Relaxed structures from a DFT study of the ligand transfer O* + SOCl2 → O-SOCl* + Cl*, which hands Cl to a top Mg atom (originally bonded to 5 O) on bare MgO(100)

They can include metastable forms and reference structures, such as a clean host or a free molecule. Learned potentials proposed many of the starting structures, and made any amorphous part.

A slab (Cl2Mg48O49S), relaxed in r2SCAN+rVV10 with the first 32 atoms held:
100
Lattice="11.8655 0 0 0 11.8655 0 0 0 20" pbc="T T F"
O 1.464 1.476 6
O 4.431 1.476 6
O 7.397 1.476 6
O 10.364 1.476 6
Mg 2.948 2.96 6.04
Mg 5.915 2.96 6.04
Mg 8.881 2.96 6.04
Mg 11.847 2.96 6.04
O 1.464 4.442 6
O 4.431 4.442 6
O 7.397 4.442 6
O 10.364 4.442 6
Mg 2.948 5.926 6.04
Mg 5.915 5.926 6.04
Mg 8.881 5.926 6.04
Mg 11.847 5.926 6.04
O 1.464 7.408 6
O 4.431 7.408 6
O 7.397 7.408 6
O 10.364 7.408 6
Mg 2.948 8.892 6.04
Mg 5.915 8.892 6.04
Mg 8.881 8.892 6.04
Mg 11.847 8.892 6.04
O 1.464 10.375 6
O 4.431 10.375 6
O 7.397 10.375 6
O 10.364 10.375 6
Mg 2.948 11.859 6.04
Mg 5.915 11.859 6.04
Mg 8.881 11.859 6.04
Mg 11.847 11.859 6.04
Mg 1.449 1.482 8.002
Mg 4.429 1.473 8.141
Mg 7.404 1.479 8.114
O 0.014 2.928 8.147
O 5.906 2.961 8.116
O 8.878 2.956 8.116
Mg 7.406 4.447 8.119
Mg 10.37 4.437 8.129
Mg 4.445 4.46 8.109
O 2.953 5.921 8.115
O 5.915 5.928 8.112
O 8.872 5.934 8.104
O 11.851 5.927 8.118
Mg 1.46 7.403 8.117
Mg 4.434 7.408 8.118
Mg 7.4 7.407 8.11
Mg 10.362 7.4 8.121
O 2.95 8.897 8.119
O 5.917 8.889 8.11
O 8.876 8.889 8.109
O 11.847 8.898 8.117
Mg 1.464 10.38 8.15
Mg 4.442 10.363 8.119
Mg 7.4 10.371 8.118
Mg 10.351 10.365 8.117
O 5.908 11.859 8.12
O 8.884 11.858 8.119
O 0.01 0.018 8.176
O 2.92 0.024 8.178
Mg 10.381 1.497 8.163
O 2.923 2.928 8.158
Mg 1.44 4.432 8.15
O 4.405 1.497 10.23
O 7.391 1.477 10.23
O 10.375 1.469 10.232
Mg 5.939 2.966 10.198
Mg 8.873 2.972 10.217
Mg 3.047 3.085 10.207
O 1.497 4.427 10.209
O 7.389 4.444 10.227
O 4.461 4.47 10.23
O 10.311 4.49 10.163
Mg 2.944 5.946 10.202
Mg 5.925 5.934 10.201
Mg 8.876 5.931 10.199
Mg 11.836 5.929 10.238
O 1.464 7.41 10.231
O 4.431 7.406 10.23
O 7.395 7.409 10.228
O 10.362 7.413 10.229
Mg 2.949 8.865 10.204
Mg 5.926 8.88 10.199
Mg 8.872 8.879 10.197
Mg 11.84 8.867 10.204
O 4.476 10.335 10.218
O 10.323 10.336 10.214
O 1.463 10.392 10.223
O 7.398 10.375 10.23
Mg 5.942 11.855 10.202
Mg 8.86 11.86 10.205
Mg 3.081 11.722 10.316
Mg 11.713 11.744 10.291
Mg 11.705 3.113 10.562
O 1.475 1.505 10.958
O 2.841 0.19 12.423
S 1.754 1.177 12.477
Cl 11.666 3.501 12.904
Cl 11.849 11.818 12.906
